Relaxed point defects in NaCuZnSiS4 (I-4)

Each is one defect in a periodic cell, named by the atoms that it adds and removes. Nearby atoms may have rearranged, and its site needn't be the most stable one. Unless it was free, the lattice is the bulk crystal's, which may come from another functional.

Ni in place of one Cu atom (Cu5Na6NiS24Si6Zn6, charge +1, atomic moments summing to 1.8 μB), loosely relaxed in r2SCAN:
48
Lattice="-2.894 8.6819 -4.7274 2.894 8.6819 4.7274 8.6819 -2.894 -4.7274" pbc="T T T"
Na 5.792 5.781 -9.386
Ni 5.785 8.67 -6.93
S 7.016 4.523 -5.976
S 4.572 6.924 -6.042
S 7.006 10.401 -6.033
Na 2.861 8.649 -4.856
Na 2.909 2.903 -4.735
Si 5.832 5.758 -4.726
Si 5.744 11.582 -4.742
Na 8.664 2.902 -4.624
S 4.534 10.31 -3.551
S 4.559 4.59 -3.488
S 1.249 7.01 -3.516
S 7.041 7.045 -3.543
S 7.018 12.736 -3.503
S 7.025 1.144 -3.426
S -1.254 10.426 -3.445
Cu 2.885 5.8 -2.363
Cu 8.682 5.812 -2.398
Zn 5.795 8.688 -2.354
Cu 2.916 11.547 -2.39
Cu 8.694 11.548 -2.36
Zn 5.712 14.397 -2.44
Zn 5.752 2.902 -2.314
Zn 0.026 8.654 -2.342
S 7.468 4.138 -1.281
S 1.691 9.917 -1.269
S 4.044 1.685 -1.224
S 1.642 4.174 -1.231
S 9.91 7.424 -1.223
S 4.111 7.466 -1.249
S 7.495 9.905 -1.21
S 4.086 13.215 -1.243
S 1.677 15.721 -1.215
Na 5.788 5.801 -0.05
Na 0.047 11.612 -0.071
Si 2.876 2.972 0.002
Si 8.671 8.62 0.006
Si 2.907 8.705 -0.012
Si 2.891 14.465 0.001
S 4.157 4.128 1.233
S 1.676 7.497 1.232
S 4.137 9.92 1.224
S 1.666 13.251 1.243
S 7.414 7.456 1.257
Zn 2.964 5.85 2.299
Cu 5.752 8.684 2.375
Zn 2.895 11.573 2.359

Ni in place of one Cu atom (Cu5Na6NiS24Si6Zn6, atomic moments summing to 0.9 μB), relaxed in r2SCAN:
48
Lattice="-2.894 8.6819 -4.7274 2.894 8.6819 4.7274 8.6819 -2.894 -4.7274" pbc="T T T"
Na 5.8 5.799 -9.352
Ni 5.786 8.672 -7.12
S 4.622 6.965 -6.08
S 6.962 10.352 -6.062
S 7.036 4.514 -5.963
Na 2.922 8.65 -4.9
Si 5.814 5.776 -4.763
Si 5.768 11.56 -4.772
Na 8.67 2.873 -4.585
S 4.546 4.597 -3.517
S 1.273 7.008 -3.536
S 7.042 7.02 -3.539
S 4.534 10.33 -3.544
S 7.018 12.736 -3.514
S 6.978 1.182 -3.411
S -1.202 10.381 -3.424
Zn 5.746 2.917 -2.365
Cu 2.885 5.789 -2.363
Cu 8.684 5.808 -2.381
Zn 0.042 8.651 -2.367
Zn 5.794 8.682 -2.396
Cu 8.699 11.549 -2.371
Cu 2.905 11.553 -2.387
Zn 5.78 14.419 -2.393
Zn 0.003 2.89 -2.35
S 7.463 4.133 -1.276
S 4.113 7.465 -1.252
S 1.698 9.917 -1.253
S 4.09 13.226 -1.257
S 4.068 1.685 -1.234
S 1.66 4.153 -1.214
S 9.902 7.437 -1.207
S 7.482 9.898 -1.241
S 1.669 15.717 -1.214
Na -0.006 11.609 -0.102
Si 2.887 2.925 0.024
Na 5.791 5.796 -0.046
Si 2.912 8.7 -0.005
Si 8.668 8.657 0.022
Na 5.794 11.578 -0.03
Si 2.899 14.468 -0.006
S 4.148 4.135 1.236
S 1.683 7.495 1.24
S 4.144 9.914 1.236
S 1.67 13.239 1.226
S 7.43 7.444 1.255
Zn 2.909 5.814 2.357
Cu 5.773 8.672 2.379

Ni in place of one Cu atom (Cu15Na16NiS64Si16Zn16, charge -1), relaxed in r2SCAN:
128
Lattice="0 -11.5758 -9.4548 -11.5758 0 -9.4548 11.5758 0 -9.4548" pbc="T T T"
Na -0.005 -11.521 -28.283
Ni -0.004 -8.689 -26
Zn -2.838 -11.539 -25.946
S -1.14 -10.288 -24.919
Si -0.009 -11.554 -23.657
Si -5.779 -11.571 -23.638
S 1.236 -10.368 -22.382
S -4.537 -10.341 -22.42
S -1.236 -7 -22.386
Cu -2.891 -11.572 -21.287
Zn -5.789 -8.689 -21.274
Zn 0 -8.683 -21.3
S -7.463 -9.915 -20.151
S -1.686 -4.121 -20.151
S -1.682 -9.911 -20.147
S 4.115 -9.919 -20.144
S 1.68 -7.452 -20.147
S -4.114 -7.446 -20.142
Na 5.804 -11.574 -18.894
Si -8.701 -8.694 -18.892
Si -2.895 -8.68 -18.909
Si 2.896 -8.683 -18.912
Na -5.802 -5.795 -18.886
Na -0.002 -5.784 -18.92
Si -2.889 -2.89 -18.9
S -4.127 -9.894 -17.666
S 1.665 -9.901 -17.669
S 7.466 -9.908 -17.662
S -7.462 -7.461 -17.661
S -1.66 -7.465 -17.667
S 4.13 -7.47 -17.67
S -4.128 -4.112 -17.668
S 1.663 -4.11 -17.674
S -1.663 -1.682 -17.657
S -9.968 -9.817 -17.626
Zn -8.721 -11.521 -16.607
Cu -5.798 -8.676 -16.551
Cu 5.799 -8.692 -16.556
Zn 2.898 -5.786 -16.552
Cu 0.002 -8.685 -16.549
Zn -8.735 -5.831 -16.49
Zn -2.894 -5.787 -16.542
Cu -5.787 -2.898 -16.54
Cu 0.008 -2.888 -16.544
S -10.434 -7.078 -15.461
S -6.999 -10.347 -15.434
S -1.217 -10.345 -15.425
S 4.572 -10.343 -15.422
S -4.57 -7.02 -15.416
S 1.218 -7.019 -15.425
S 6.999 -7.013 -15.442
S -7.005 -4.562 -15.42
S -1.21 -4.555 -15.423
S 4.57 -4.55 -15.423
S -4.572 -1.227 -15.422
S 1.223 -1.217 -15.434
Na -8.726 -8.691 -14.252
Na 8.73 -8.67 -14.269
Si -5.793 -11.574 -14.191
Na -2.896 -8.686 -14.167
Na 2.901 -8.678 -14.172
Si -11.566 -5.81 -14.203
Si -5.796 -5.791 -14.179
Si 0.004 -5.787 -14.18
Si 5.795 -5.788 -14.194
Na -8.677 -2.897 -14.175
Na -2.894 -2.888 -14.18
Na 2.886 -2.874 -14.199
S -7.034 -7.021 -12.957
S -4.56 -10.37 -12.941
S 1.233 -10.364 -12.948
S -1.226 -7.004 -12.944
S 4.566 -6.996 -12.944
S -10.344 -4.572 -12.944
S -4.558 -4.579 -12.936
S 1.238 -4.568 -12.947
S 7.023 -4.573 -12.946
S -7.015 -1.205 -12.937
S -1.23 -1.215 -12.942
S 4.56 -1.217 -12.942
Zn -5.782 -8.679 -11.817
Zn 0.005 -8.685 -11.795
Cu -8.686 -5.793 -11.83
Cu -2.888 -5.794 -11.815
Cu 2.898 -5.788 -11.824
Cu 8.681 -5.791 -11.82
Zn -11.568 -2.896 -11.821
Zn -5.786 -2.891 -11.821
Zn -0.005 -2.891 -11.823
Zn 5.791 -2.896 -11.82
Cu -8.686 0 -11.811
Cu 2.897 -0.005 -11.82
S -1.684 -9.918 -10.71
S -4.105 -7.452 -10.695
S 1.689 -7.447 -10.71
S -7.477 -4.116 -10.706
S -1.666 -4.139 -10.681
S 4.111 -4.126 -10.693
S -4.101 -1.663 -10.701
S 1.688 -1.669 -10.697
S 7.47 -1.664 -10.693
S -9.917 -1.642 -10.674
Na -5.788 -5.785 -9.473
Si -8.685 -2.882 -9.456
Si -2.891 -2.9 -9.456
Na -5.791 -0.001 -9.454
Na 0.005 -0.002 -9.473
Si -2.869 -8.674 -9.435
Na 0.006 -5.835 -9.396
Si 2.891 -2.902 -9.446
S -1.598 -7.543 -8.177
S -4.124 -4.113 -8.221
S 1.665 -4.112 -8.205
S -7.453 -1.678 -8.214
S -1.658 -1.677 -8.219
S 4.13 -1.681 -8.215
Zn -2.852 -5.844 -7.16
Cu -5.786 -2.897 -7.104
Cu -0.007 -2.909 -7.091
Zn -2.896 -0.004 -7.096
Zn 2.897 -0.007 -7.089
S -1.221 -4.575 -5.983
S -4.571 -1.237 -5.968
S 1.211 -1.236 -5.97
Na -2.882 -2.915 -4.756
Si -0.001 -0.003 -4.727
S -1.236 -1.224 -3.497
Cu -2.893 -0.005 -2.368
